Relaxed structures: P4/mmm TiAl(110) on F-43m GaAs(100)

2 cells of TiAl(110) on 2 of GaAs(100), with [1-11] along [001]; the film is strained by +0.7% and −1.6% in the plane and +0.6% along its normal. The learned potential PET-MAD placed the film on the substrate, for up to three pairs of terminations. DFT then relaxed up to 6 Å on each side of the interface, with the rest of the substrate held and the rest of the film rigid, and the same atoms of each slab alone.

The interface (12 Al, 16 As, 16 Ga and 12 Ti atoms), relaxed in r2SCAN+rVV10:
56
Lattice="3.9949 3.9949 0 -3.9949 3.9949 0 0 0 46.08" pbc="T T F"
Ga -3.994 3.994 6.732
As -0.006 2.286 6.827
As -0.003 5.702 6.827
Ga 1.994 1.995 8.335
Ga 1.993 5.991 8.334
As -2 3.992 9.782
As 1.999 3.991 9.781
Ga 0 0 11.19
Ga 0 3.995 11.19
As 0 1.998 12.602
As 0 5.992 12.602
Ga -1.998 1.998 14.014
Ga 1.998 1.998 14.014
As -1.998 3.995 15.427
As 1.997 3.995 15.427
Ga 0 0 16.839
Ga 0 3.995 16.839
As 0 1.998 18.252
As 0 5.992 18.252
Ga -1.998 1.998 19.664
Ga 1.998 1.998 19.664
As -1.998 3.995 21.076
As 1.997 3.995 21.076
Ga 0 0 22.499
Ga 0 3.994 22.474
As 0 2.016 23.898
As 0 5.974 23.898
Ga -1.997 5.992 25.322
Ga 1.997 5.992 25.322
As -2.255 3.994 26.755
As 2.253 3.994 26.755
Ga -0.001 3.991 27.606
Ti -1.962 3.991 29.381
Ti 1.96 3.991 29.381
Al -0.001 2.001 29.498
Al -0.001 5.981 29.5
Al -0.001 3.991 31.434
Ti -1.999 5.988 31.449
Ti 1.997 5.988 31.449
Al -0.001 7.986 31.371
Al -0.001 1.995 33.411
Ti -2.009 3.991 33.438
Ti 2.007 3.991 33.438
Al -0.001 5.987 33.41
Al -0.002 3.991 35.404
Ti -1.998 5.988 35.401
Ti 1.997 5.988 35.401
Al -0.002 7.986 35.404
Al -0.003 1.993 37.418
Ti -2.001 3.99 37.379
Ti 1.994 3.99 37.379
Al -0.002 5.988 37.418
Al -0.006 3.99 39.36
Al 3.989 3.99 39.36
Ti -2.003 5.985 39.364
Ti 1.992 5.985 39.364

The strained slab of P4/mmm TiAl(110) alone (12 Al and 12 Ti atoms), relaxed in r2SCAN+rVV10:
24
Lattice="3.9949 3.9949 0 -3.9949 3.9949 0 0 0 23.04" pbc="T T F"
Al 0.001 1.992 6.552
Ti -1.997 3.989 6.577
Ti 1.997 3.991 6.577
Al -0.001 5.988 6.551
Al 0 3.99 8.496
Al 0 7.985 8.496
Ti -1.997 5.988 8.556
Ti 1.997 5.988 8.555
Al 0.001 1.993 10.52
Ti -1.997 3.99 10.536
Ti 1.998 3.991 10.536
Al 0 5.988 10.52
Al 0 3.991 12.502
Ti -1.996 5.987 12.5
Ti 1.999 5.987 12.5
Al 0 7.986 12.502
Al 0 1.993 14.517
Ti -1.998 3.99 14.478
Ti 1.996 3.99 14.478
Al 0 5.988 14.517
Al -0.004 3.989 16.458
Ti -2.001 5.985 16.462
Ti 1.994 5.985 16.462
Al -0.004 7.984 16.458
